Relaxed structures: amorphous SiO2/HfO2 with an oxide layer of 50% B and 50% W

Each slab has the added oxide between SiO2 below and HfO2 above. Learned potentials melted, quenched and relaxed it. DFT then relaxed only its middle, for up to 12 steps.

A slab (B4Hf24O114Si24W4), relaxed in r2SCAN:
170
Lattice="10.5 0 0 0 10.5 0 0 0 30" pbc="T T F"
O 6.931 1.698 5.315
O 6.355 4.455 5.545
O 7.755 9.486 5.54
O 8.863 3.273 5.664
O 6.727 7.056 5.814
O 9.401 7.14 5.902
Si 7.271 3.165 5.959
Si 6.895 0.259 6.117
O 5.298 10.439 6.119
O 0.881 2.665 6.152
O 4.234 6.1 6.229
Si 8.002 7.991 6.201
Si 5.842 5.8 6.36
O 1.516 6.285 6.368
O 3.029 1.208 6.737
Si 10.006 3.238 6.801
O 3.01 3.944 6.76
Si 10.464 6.344 6.909
Si 2.876 5.554 6.953
Si 2.219 2.569 7.071
O 10.113 4.796 7.247
Si 4.367 0.51 7.323
O 7.133 3.147 7.572
O 7.339 0.576 7.676
O 8.03 8.326 7.786
O 6.109 5.636 7.947
O 9.803 2.257 8.12
O 5.075 1.674 8.225
O 10.271 7.116 8.332
O 4.183 9.731 8.285
Si 6.678 1.872 8.443
O 2.779 5.827 8.553
O 1.797 2.549 8.651
Si 8.895 7.682 8.991
Si 0.358 2.065 9.382
Si 6.428 6.291 9.374
O 5.555 7.662 9.435
Si 5.067 9.194 9.546
O 8.011 6.479 9.562
O 6.783 2.026 10.046
O 0.837 0.664 10.11
Si 2.713 5.704 10.14
O 6.405 9.999 10.072
O 9.189 8.704 10.198
O 9.92 2.696 10.607
O 6.146 5.284 10.591
O 3.938 9.518 10.621
O 3.706 4.539 10.697
O 1.284 5.317 10.787
O 3.162 7.119 10.809
Si 6.632 0.76 11.097
Si 4.981 4.924 11.612
Si 1.049 0.25 11.694
Si 9.624 8.375 11.736
O 8.074 0.963 11.846
O 10.067 6.845 11.869
Si 9.336 2.012 11.996
O 0.458 9.274 11.985
O 5.343 0.591 12.145
Si 3.984 10.138 12.081
O 2.579 0.444 12.227
Si 0.83 5.949 12.219
Si 3.444 7.259 12.44
O 0.134 1.239 12.591
O 5.373 3.71 12.61
O 4.651 6.173 12.613
O 8.388 8.519 12.751
O 2.015 6.743 13.01
O 3.877 8.752 12.97
O 8.964 3.073 13.169
O 0.39 4.798 13.231
B 7.529 7.835 13.608
B 4.957 3.874 13.897
O 7.645 6.499 13.967
O 6.515 8.569 14.116
O 3.682 3.472 14.245
Si 9.906 3.953 14.156
O 5.779 4.477 14.805
O 0.512 3.127 15.063
O 4.02 7.012 15.148
O 8.985 4.731 15.214
W 2.325 2.879 15.367
O 2.436 1.204 15.454
W 7.215 5.358 15.544
Hf 5.375 8.451 15.697
O 4.571 10.304 15.813
B 3.188 7.193 16.2
O 6.139 1.913 16.299
O 6.672 6.837 16.346
O 1.981 6.562 16.361
O 2.78 3.47 16.947
O 7.196 4.367 17.053
O 3.634 8.135 17.123
O 6.551 9.462 17.115
W 5.461 0.614 17.198
B 1.273 7.064 17.434
O 0.142 7.747 17.355
O 4.103 1.424 18.282
O 1.877 6.928 18.719
O 6.583 1.255 18.764
O 8.996 2.128 18.913
Hf 7.091 3.312 18.885
O 1.328 4.385 18.929
O 9.029 4.494 18.923
O 5.034 9.692 18.933
O 8.549 9.754 18.88
O 5.123 3.937 18.954
O 8.48 7.262 18.953
O 1.593 9.502 19.009
O 1.325 1.995 19.051
Hf 3.211 3.193 19.061
O 5.178 7.112 19.05
Hf 10.166 8.604 19.147
Hf 3.394 8.475 19.214
Hf 6.831 8.553 19.199
W 10.387 3.32 19.557
Hf 1.627 0.481 20.434
Hf 5.133 0.704 20.38
Hf 8.444 0.666 20.365
O 6.987 4.728 20.385
Hf 5.175 5.699 20.405
Hf 8.61 5.962 20.436
O 3.319 4.733 20.483
Hf 1.651 5.877 20.459
O 10.276 10.132 20.646
O 6.8 9.935 20.732
O 3.402 10.002 20.705
O 3.417 2.052 20.783
O 10.418 7.26 20.751
O 6.887 2.116 20.91
O 10.403 4.648 20.924
O 6.898 7.213 20.922
O 3.247 7.252 20.88
O 10.301 2.126 20.975
O 1.612 0.89 22.549
O 5.115 0.891 22.549
O 8.611 0.884 22.546
O 1.607 6.139 22.547
O 5.113 6.141 22.544
O 8.616 6.134 22.545
O 1.613 3.415 22.738
O 5.112 3.417 22.735
O 8.612 3.41 22.741
O 1.613 8.665 22.738
O 5.112 8.667 22.736
O 8.614 8.662 22.738
Hf 3.362 2.3 23.03
Hf 6.861 2.297 23.031
Hf 10.363 2.296 23.03
Hf 6.861 7.548 23.026
Hf 10.362 7.545 23.031
Hf 3.361 7.551 23.027
Hf 1.612 4.883 24.129
Hf 5.113 4.884 24.126
Hf 8.613 4.882 24.129
Hf 1.613 10.132 24.131
Hf 5.113 10.133 24.129
Hf 8.612 10.131 24.129
O 3.363 0.925 24.501
O 6.863 0.924 24.505
O 10.36 0.922 24.501
O 3.361 6.175 24.497
O 6.862 6.176 24.497
O 10.36 6.173 24.506
O 3.363 3.734 24.555
O 6.859 3.734 24.556
O 10.364 3.731 24.556
O 3.364 8.983 24.557
O 6.861 8.982 24.552
O 10.363 8.981 24.557

A slab (B4Hf24O114Si24W4), relaxed in r2SCAN:
170
Lattice="10.5 0 0 0 10.5 0 0 0 30" pbc="T T F"
O 0.493 5.216 5.38
O 2.573 7.153 5.567
O 10.473 7.84 5.822
O 10.097 2.412 5.983
Si 1.056 6.641 6.005
O 5.292 7.533 6.087
O 3.752 9.564 6.12
O 7.954 8.522 6.233
Si 0.107 3.94 6.372
O 7.368 5.939 6.447
Si 3.743 7.962 6.42
O 5.491 1.182 6.586
Si 6.806 7.455 6.703
O 10.063 10.273 6.71
Si 9.496 8.738 6.775
O 2.925 1.389 6.858
Si 4.159 0.345 7.012
O 8.011 1.134 7.12
Si 9.605 1.288 7.091
O 1.523 3.655 7.076
O 6.892 3.44 7.24
O 9.396 4.462 7.309
Si 6.64 1.864 7.517
Si 7.82 4.749 7.473
O 1.114 6.364 7.597
Si 2.595 2.684 7.749
O 3.295 7.754 7.984
O 3.906 3.559 8.068
O 6.683 7.696 8.315
O 9.544 8.254 8.336
O 5.128 5.672 8.536
O 4.412 10.347 8.548
O 10.08 1.79 8.585
Si 2.109 6.927 8.729
O 7.615 5.301 8.991
O 6.284 1.548 9.082
O 2.072 2.208 9.185
Si 4.027 4.717 9.189
Si 6.416 6.373 9.199
O 2.698 5.605 9.453
O 1.271 7.994 9.624
Si 5.377 0.339 9.704
Si 0.587 2.17 9.811
Si 10.184 8.272 9.806
O 6.172 9.57 10.287
O 0.04 3.582 10.389
O 9.702 9.707 10.413
O 4.539 4.245 10.666
O 6.415 6.957 10.724
O 4.346 0.854 10.827
O 9.623 7.167 10.832
O 0.787 1.215 11.114
Si 6.481 8.439 11.388
O 7.971 1.053 11.49
O 2.834 7.58 11.629
Si 8.842 10.171 11.699
Si 10.21 4.092 11.897
B 4.596 1.293 12.074
O 8.827 4.979 12.053
O 7.839 8.955 12.104
O 6.405 3.2 12.207
Si 4.841 3.737 12.174
Si 9.755 6.347 12.225
O 0.635 5.413 12.273
O 3.935 2.409 12.504
Si 7.017 1.755 12.627
O 5.389 8.349 12.602
Si 0.391 1.325 12.692
O 5.682 0.814 12.788
O 9.869 0.054 12.915
O 10.266 2.806 12.868
W 3.584 8.34 12.943
O 2.977 10.075 13.031
O 4.498 4.773 13.36
O 9.535 7.276 13.511
O 1.543 1.223 13.809
O 7.889 1.765 13.988
B 2.575 0.41 14.112
O 3.059 7.537 14.392
Si 4.326 4.601 14.999
O 3.233 0.38 15.271
O 9.19 3.908 15.305
Hf 9.543 7.83 15.402
O 6.263 8.315 15.375
O 4.635 3.085 15.469
O 6.33 0.444 15.586
W 8.22 0.91 15.621
O 2.955 5.202 15.567
O 5.579 5.52 15.581
O 0.898 8.646 15.692
O 10.017 1.103 15.778
O 8.618 9.586 15.922
O 0.141 6.17 16.025
Hf 4.734 1.291 16.232
O 8.161 6.627 16.325
Hf 2.088 6.874 16.285
W 5.845 7.095 16.486
W 9.251 4.928 16.657
O 4.128 7.481 16.774
O 7.838 1.95 16.996
Hf 0.311 10.183 17.195
O 7.63 4.482 17.491
O 10.297 4.142 17.909
O 1.863 0.489 18.038
O 5.246 1.35 18.129
O 0.052 8.419 18.074
O 2.064 6.376 18.171
O 6.213 7.237 18.355
O 9.591 0.418 18.592
Hf 7.096 2.641 18.806
O 5.619 4.144 18.881
B 2.576 5.611 19.171
Hf 7.306 5.613 19.23
O 2.341 4.255 19.324
O 9.076 6.326 19.312
B 8.58 10.407 19.399
O 7.415 0.685 19.461
O 8.411 3.766 19.824
O 3.75 9.571 19.793
Hf 1.887 0.655 19.983
Hf 0.003 4.167 20.001
O 3.642 6.042 19.958
Hf 10.223 7.899 19.967
O 8.728 9.219 20.028
Hf 5.229 0.507 20.074
O 3.522 1.867 20.198
Hf 4.219 3.803 20.247
Hf 4.815 7.801 20.164
O 0.821 2.365 20.524
O 5.958 2.428 20.609
O 0.765 5.942 20.601
O 6.095 9.248 20.637
O 1.058 9.406 20.602
O 6.127 6.146 20.692
O 4.85 0.657 22.247
O 10.1 0.654 22.243
O 4.85 4.161 22.25
O 10.101 4.155 22.239
O 10.099 7.654 22.24
O 4.849 7.657 22.25
O 2.13 0.653 22.447
O 7.379 0.653 22.434
O 2.131 4.152 22.444
O 7.38 4.153 22.435
O 2.13 7.655 22.445
O 7.376 7.651 22.442
Hf 1.017 2.403 22.729
Hf 6.265 2.403 22.725
Hf 1.018 5.903 22.725
Hf 6.263 5.901 22.733
Hf 1.016 9.402 22.728
Hf 6.265 9.403 22.727
Hf 3.604 0.653 23.835
Hf 8.851 0.651 23.826
Hf 3.602 4.153 23.836
Hf 8.853 4.151 23.825
Hf 8.854 7.65 23.826
Hf 3.602 7.653 23.837
O 4.9 2.406 24.202
O 7.706 2.401 24.248
O 10.148 2.406 24.2
O 4.899 5.904 24.212
O 10.149 5.901 24.197
O 4.902 9.406 24.206
O 7.708 9.404 24.249
O 10.149 9.399 24.2
O 2.457 2.404 24.261
O 2.457 5.904 24.256
O 7.707 5.899 24.254
O 2.458 9.404 24.26

A slab (B4Hf24O114Si24W4), relaxed in r2SCAN:
170
Lattice="10.5 0 0 0 10.5 0 0 0 30" pbc="T T F"
O 1.396 0.926 5.425
O 4.021 1.155 5.467
O 2.792 8.955 5.472
O 6.609 2.054 5.621
O 0.823 3.657 5.731
Si 2.76 0.124 5.886
O 9.337 1.757 5.873
O 4.261 6.503 5.922
O 4.731 3.863 5.995
Si 0.438 2.083 6.115
Si 5.057 2.26 6.153
O 1.676 6.366 6.32
Si 2.963 7.455 6.303
O 9.622 5.495 6.532
Si 7.914 2.068 6.626
Si 0.707 5.04 6.669
Si 5.08 5.308 6.721
O 6.716 5.609 6.733
O 8.079 3.522 7.33
Si 8.201 5.135 7.302
O 2.84 0.066 7.505
O 0.707 1.94 7.697
O 7.493 1.018 7.816
O 5.08 1.998 7.766
O 3.342 8.028 7.78
O 5.368 9.921 8.079
O 1.086 4.467 8.181
O 4.499 5.243 8.25
Si 3.788 9.513 8.273
Si 6.01 0.874 8.495
O 8.447 5.785 8.759
Si 0.792 3.009 8.9
O 9.502 8.301 9.165
O 9.971 0.387 9.682
O 9.897 3.014 9.691
Si 8.631 7.042 9.768
O 1.911 2.409 9.938
Si 4.353 5.419 9.863
O 3.56 9.469 9.869
O 5.982 1.062 10.092
O 4.32 6.977 10.18
Si 9.82 9.407 10.313
O 5.635 4.664 10.526
O 7.305 7.587 10.494
Si 9.657 1.689 10.598
O 2.969 4.92 10.621
O 9.665 6.486 10.899
Si 4.138 8.37 10.928
O 8.215 1.73 11.171
O 0.678 9.103 11.156
O 8.217 4.344 11.391
O 8.632 9.455 11.377
Si 6.722 1.302 11.539
Si 1.817 1.887 11.486
O 5.496 8.749 11.599
Si 6.617 4.237 11.733
O 0.235 1.703 11.829
Si 7.128 8.846 11.77
O 2.492 0.476 11.882
O 0.497 4.566 11.858
Si 9.519 5.219 11.85
Si 2.133 4.583 11.968
O 2.988 8.365 12.099
Si 1.859 9.503 12.136
O 6.189 2.728 12.196
O 2.507 3.045 12.38
O 6.753 10.498 12.451
O 6.456 5.346 12.943
O 7.476 7.9 13.107
O 2.453 5.535 13.248
O 9.072 5.737 13.358
Si 7.588 6.373 13.524
O 1.35 9.542 13.748
O 5.04 8.194 14.503
O 1.642 3.587 15.077
Hf 2.222 5.674 15.153
O 7.14 6.371 15.153
O 2.41 7.723 15.284
O 3.285 0.021 15.379
O 7.355 1.751 15.508
O 9.55 2.698 15.544
W 1.848 9.402 15.504
W 5.501 7.035 15.633
O 4.231 5.747 15.681
O 0.913 0.772 15.852
B 7.101 0.5 15.984
O 0.349 5.96 16.023
B 8.261 2.622 16.053
O 8.17 10.121 16.053
W 0.794 2.506 16.189
O 0.051 8.868 16.166
O 5.91 0.116 16.505
Hf 4.219 1.317 16.666
O 5.209 2.98 16.854
O 2.533 2.378 17.248
O 7.977 3.348 17.159
O 5.706 7.886 17.213
B 0.687 5.616 17.264
W 9.27 9.385 17.333
O 2.011 5.198 17.405
O 2.309 9.196 17.445
O 0.214 3.081 17.858
O 8.676 7.891 17.94
O 4.257 0.354 18.431
Hf 5.943 3.911 18.416
O 10.391 5.557 18.418
O 10.319 10.433 18.401
O 4.328 5.264 18.583
O 7.484 5.305 18.643
B 2.474 8.46 18.57
Hf 5.683 9.353 18.609
O 7.55 10.206 18.63
Hf 2.678 3.87 18.84
Hf 9.049 3.857 18.878
O 3.748 8.248 19.111
O 1.451 7.843 19.238
O 7.138 2.759 19.528
O 4.395 2.921 19.484
O 6.025 7.783 19.947
O 9.485 2.219 20.006
O 1.995 2.306 19.996
Hf 0.482 0.852 20.139
Hf 4.275 6.47 20.14
Hf 7.725 0.973 20.2
Hf 3.801 1.154 20.242
Hf 0.323 6.554 20.193
Hf 7.598 6.55 20.212
O 2.358 5.283 20.455
O 9.254 7.603 20.49
O 5.73 0.102 20.557
O 9.273 5.006 20.636
O 5.835 5.273 20.706
O 2.267 10.358 20.663
O 9.315 10.343 20.783
O 0.538 1.047 22.305
O 4.048 1.047 22.307
O 7.537 1.048 22.307
O 0.542 6.299 22.304
O 4.046 6.296 22.306
O 7.54 6.298 22.306
O 0.542 3.768 22.494
O 4.044 3.766 22.496
O 7.546 3.768 22.497
O 0.538 9.019 22.508
O 4.042 9.018 22.505
O 7.536 9.017 22.506
Hf 2.294 4.881 22.782
Hf 5.794 4.884 22.782
Hf 9.294 4.882 22.784
Hf 2.29 10.129 22.789
Hf 5.79 10.134 22.794
Hf 9.287 10.131 22.791
Hf 0.54 2.295 23.888
Hf 4.042 2.295 23.889
Hf 7.542 2.296 23.891
Hf 0.539 7.541 23.894
Hf 4.04 7.542 23.894
Hf 7.537 7.542 23.895
O 2.29 0.996 24.261
O 5.791 0.999 24.27
O 9.287 0.996 24.264
O 2.291 3.438 24.307
O 5.793 3.442 24.309
O 9.295 3.44 24.313
O 2.29 6.242 24.26
O 5.791 6.245 24.264
O 9.29 6.244 24.262
O 2.29 8.685 24.317
O 5.787 8.689 24.323
O 9.286 8.686 24.318

A slab (B4Hf24O114Si24W4), relaxed in r2SCAN:
170
Lattice="10.5 0 0 0 10.5 0 0 0 30" pbc="T T F"
O 1.267 0.123 5.396
O 0.49 7.967 5.5
O 6.557 0.323 5.59
O 2.345 2.781 5.568
O 9.202 10.196 5.637
O 3.813 0.568 5.708
O 9.549 5.747 5.888
Si 2.338 1.19 6.025
O 5.148 8.707 5.997
Si 0.176 9.542 5.968
O 1.743 5.409 6.053
O 7.135 4.186 6.214
O 4.388 4.452 6.281
Si 0.481 6.482 6.286
O 7.004 6.656 6.309
Si 5.132 10.328 6.253
Si 2.765 4.144 6.423
Si 7.849 10.387 6.521
Si 8.097 5.47 6.589
Si 6.256 7.944 6.928
Si 5.749 4.013 7.104
O 7.51 8.94 7.192
O 1.971 1.234 7.609
O 0.181 9.492 7.582
O 5.652 2.505 7.658
O 7.8 0.941 7.782
O 5.297 0.058 7.879
O 0.517 6.892 7.86
O 2.685 3.723 7.993
O 8.501 5.274 8.165
O 5.387 7.601 8.259
Si 6.307 1.23 8.43
O 5.978 4.854 8.495
Si 2.272 2.344 8.738
Si 0.326 8.301 8.65
Si 7.342 5.213 9.319
O 1.619 8.748 9.525
O 3.363 1.676 9.736
O 1.096 2.889 9.721
O 9.611 8.039 9.689
Si 5.601 7.396 9.821
O 6.415 1.349 10.031
O 7.024 6.636 10.007
O 4.383 6.524 10.411
O 7.688 4.258 10.573
O 5.785 8.797 10.609
Si 1.487 3.585 11.149
O 2.413 4.928 11.055
Si 1.736 8.956 11.132
Si 3.17 1.279 11.313
Si 9.585 7.997 11.322
Si 3.232 6.249 11.511
O 2.577 10.282 11.48
Si 6.172 1.332 11.649
O 2.366 7.591 11.696
O 0.119 3.994 11.836
O 8.163 8.46 11.829
O 0.25 9.038 11.783
O 9.9 6.522 11.922
O 4.607 1.391 11.986
O 2.221 2.405 11.987
Si 6.644 8.907 11.993
Si 7.321 4.143 12.166
O 6.879 2.604 12.355
O 6.684 10.475 12.36
O 6.205 5.204 12.644
Si 10.004 5.147 12.763
O 3.879 6.07 12.981
O 5.921 7.87 13.016
O 8.557 4.535 13.133
Si 5.404 6.376 13.412
O 0.366 5.359 14.11
O 8.322 9.249 14.495
O 3.629 2.133 14.934
O 5.447 6.314 15.026
B 0.609 4.73 15.301
O 0.998 3.442 15.446
O 9.09 1.881 15.87
O 6.302 8.318 16.001
B 5.462 7.2 16.067
W 8.113 8.748 16.098
O 1.131 0.058 16.344
O 6.099 2.244 16.31
O 10.041 8.327 16.252
O 0.388 5.5 16.441
W 4.288 2.117 16.497
Hf 0.321 2.009 16.631
O 7.399 4.72 16.642
Hf 7.86 2.816 17.052
O 8.209 10.206 17.115
O 3.77 0.541 17.205
O 4.767 6.986 17.187
O 8.145 6.974 17.164
O 2.152 7.79 17.237
W 0.902 9.02 17.261
O 3.471 3.504 17.364
B 7.576 5.746 17.459
O 9.824 3.705 17.59
B 10.324 4.985 17.558
O 10.262 1.35 18.545
O 10.215 5.799 18.683
O 10.058 8.825 18.746
O 7.533 1.832 18.811
O 7.428 5.626 18.849
Hf 3.708 6.966 18.847
O 1.76 9.743 18.831
O 4.777 2.147 19.007
O 4.79 5.08 18.954
O 2.369 5.228 19.007
O 2.285 2.145 19.123
O 4.34 8.952 19.121
Hf 8.695 0.144 19.219
O 7.48 8.882 19.236
Hf 3.552 0.315 19.289
W 3.566 3.688 19.44
Hf 8.734 7.214 19.366
Hf 0.724 1.893 20.431
Hf 0.86 5.429 20.446
Hf 6.286 1.989 20.5
O 10.419 3.678 20.533
Hf 6.21 5.328 20.511
O 5.009 7.041 20.482
Hf 5.924 8.893 20.509
Hf 0.894 8.954 20.548
O 2.248 7.324 20.637
O 10.133 0.12 20.729
O 5.044 0.262 20.686
O 10.191 7.205 20.776
O 7.533 0.325 20.932
O 4.849 3.643 20.862
O 2.268 0.196 20.986
O 7.394 3.688 20.965
O 2.4 3.79 20.955
O 7.496 7.04 20.986
O 1.118 1.949 22.604
O 6.364 1.955 22.609
O 6.362 5.449 22.594
O 1.109 5.453 22.607
O 1.111 8.944 22.609
O 6.364 8.945 22.602
O 3.642 1.948 22.802
O 8.891 1.952 22.797
O 3.635 5.449 22.796
O 8.889 5.452 22.806
O 3.639 8.947 22.797
O 8.89 8.953 22.81
Hf 2.527 0.198 23.088
Hf 7.778 0.202 23.093
Hf 2.526 3.698 23.087
Hf 7.775 3.702 23.087
Hf 2.521 7.199 23.091
Hf 7.777 7.201 23.087
Hf 5.11 1.949 24.192
Hf 10.361 1.951 24.186
Hf 5.112 5.448 24.179
Hf 10.36 5.45 24.195
Hf 5.11 8.946 24.185
Hf 10.362 8.95 24.196
O 1.155 0.201 24.559
O 3.964 0.197 24.616
O 6.404 0.198 24.56
O 9.215 0.207 24.621
O 1.155 3.702 24.559
O 3.964 3.7 24.613
O 6.404 3.705 24.559
O 9.213 3.699 24.616
O 1.154 7.201 24.569
O 3.963 7.198 24.612
O 6.403 7.195 24.555
O 9.212 7.202 24.621

A slab (B4Hf24O114Si24W4), relaxed in r2SCAN:
170
Lattice="10.5 0 0 0 10.5 0 0 0 30" pbc="T T F"
O 7.506 3.908 5.286
O 5.923 6.235 5.476
O 10.264 2.8 5.563
Si 6.281 4.722 6.047
Si 8.931 3.667 6.072
O 4.933 3.802 6.119
O 3.517 6.931 6.104
O 5.306 8.948 6.117
O 1.143 0.468 6.193
O 2.437 2.69 6.2
Si 5.055 7.336 6.341
O 4.754 1.205 6.411
O 9.44 5.187 6.382
Si 0.943 2.064 6.479
O 1.452 8.335 6.599
Si 3.985 2.627 6.748
O 1.377 5.684 6.924
Si 2.263 7.018 7.108
Si 4.836 10.209 7.076
Si 1.723 9.815 7.178
O 8.547 2.899 7.455
O 6.855 5.044 7.536
O 3.308 9.922 7.503
Si 10.419 5.594 7.603
O 5.298 7.05 7.928
O 0.447 2.175 8.048
O 3.798 2.827 8.352
O 10.167 6.987 8.38
O 5.816 10.239 8.382
Si 6.586 6.3 8.521
Si 9.658 3 8.633
O 7.691 7.498 8.586
O 1.031 9.946 8.6
O 2.628 7.058 8.688
O 10.247 4.505 8.785
Si 9.06 7.586 9.417
O 6.055 2.168 9.61
Si 5.721 0.547 9.799
Si 4.436 2.482 9.775
O 9.509 9.053 9.869
O 6.465 5.709 10.024
O 9.3 2.35 10.061
Si 0.541 9.566 10.061
O 4.142 0.902 10.185
Si 2.553 7.217 10.278
O 1.447 8.351 10.676
O 3.945 3.615 10.767
O 8.74 6.802 10.809
O 4.026 7.642 10.812
O 2.252 5.745 10.947
O 0.48 0.402 10.959
O 6.552 10.409 11.021
Si 7.306 6.236 11.321
Si 9.914 1.563 11.354
Si 3.219 4.679 11.728
O 6.328 7.29 12.094
O 8.707 0.88 12.155
Si 4.712 7.125 12.192
O 0.199 2.637 12.283
O 7.661 5.022 12.304
Si 7.177 0.487 12.421
O 4.392 5.542 12.43
O 2.418 3.808 12.813
O 6.378 1.822 12.894
B 8.593 4.84 13.266
Si 1.398 2.713 13.365
O 4.036 7.93 13.388
O 7.025 9.891 13.577
O 1.827 1.194 13.672
O 8.703 3.58 13.824
O 9.402 5.769 13.906
B 5.894 2.412 13.998
O 0.09 9.597 14.136
O 1.482 7.197 14.29
O 4.581 2.505 14.351
Si 2.896 7.928 14.544
B 7.105 9.011 14.618
Si 1.357 10.45 14.615
O 8.136 8.197 14.844
O 2.649 9.512 14.795
O 0.988 3.303 14.886
Hf 10.134 7.787 14.927
O 6.614 2.913 15.12
Hf 9.612 4.208 15.403
O 5.97 9.016 15.492
O 3.608 7.238 15.826
O 1.016 0.631 16.105
W 5.099 2.782 16.258
O 3.289 2.313 16.398
O 9.956 6.046 16.385
O 5.621 0.957 16.527
O 4.758 4.562 16.482
O 0.129 8.605 16.694
W 1.417 2.47 16.834
O 8.086 4.726 16.834
O 10.152 2.837 16.871
W 5.432 9.709 17.129
B 8.884 5.813 17.192
O 3.734 9.788 17.256
Hf 4.309 6.349 17.359
O 7.608 9.47 17.516
O 1.87 3.923 17.829
Hf 0.452 9.924 18.024
O 5.931 2.879 18.132
O 5.442 7.935 18.072
O 1.524 1.336 18.331
O 8.565 6.4 18.368
O 2.729 6.357 18.585
O 9.236 0.755 18.694
O 5.644 5.591 18.847
O 6.005 0.074 18.904
Hf 7.331 4.398 18.904
O 9.243 3.874 19.217
W 7.933 9.919 19.191
O 1.745 9.181 19.283
O 9.599 8.875 19.376
O 3.658 3.006 19.836
Hf 2.347 4.53 19.761
Hf 5.577 1.839 20.001
Hf 5.713 7.151 20.14
Hf 9.409 2.242 20.242
Hf 9.213 7.013 20.163
Hf 2.461 7.617 20.227
O 7.392 8.378 20.178
Hf 2.21 1.465 20.274
O 7.203 3.012 20.363
O 0.97 3.176 20.357
O 0.6 6.211 20.512
O 4.202 8.353 20.45
O 7.575 0.607 20.659
O 4.007 0.659 20.722
O 3.748 5.762 20.749
O 7.536 5.844 20.654
O 0.399 0.699 20.75
O 2.231 1.851 22.334
O 5.732 1.855 22.334
O 9.232 1.85 22.335
O 2.23 7.099 22.318
O 5.728 7.103 22.317
O 9.234 7.099 22.321
O 2.231 4.569 22.519
O 5.733 4.574 22.521
O 9.235 4.569 22.517
O 2.23 9.824 22.525
O 5.732 9.828 22.529
O 9.23 9.823 22.525
Hf 0.481 0.438 22.817
Hf 3.981 0.438 22.816
Hf 7.482 0.439 22.819
Hf 0.483 5.686 22.8
Hf 3.981 5.685 22.799
Hf 7.484 5.685 22.798
Hf 2.232 3.101 23.916
Hf 5.733 3.103 23.916
Hf 9.234 3.103 23.916
Hf 2.23 8.345 23.907
Hf 5.73 8.345 23.907
Hf 9.231 8.347 23.909
O 0.484 1.804 24.293
O 3.982 1.803 24.292
O 7.482 1.806 24.293
O 0.481 4.248 24.335
O 3.981 4.246 24.332
O 7.485 4.248 24.331
O 0.484 7.049 24.277
O 3.979 7.048 24.275
O 7.479 7.051 24.271
O 0.479 9.491 24.338
O 3.979 9.489 24.337
O 7.482 9.491 24.34
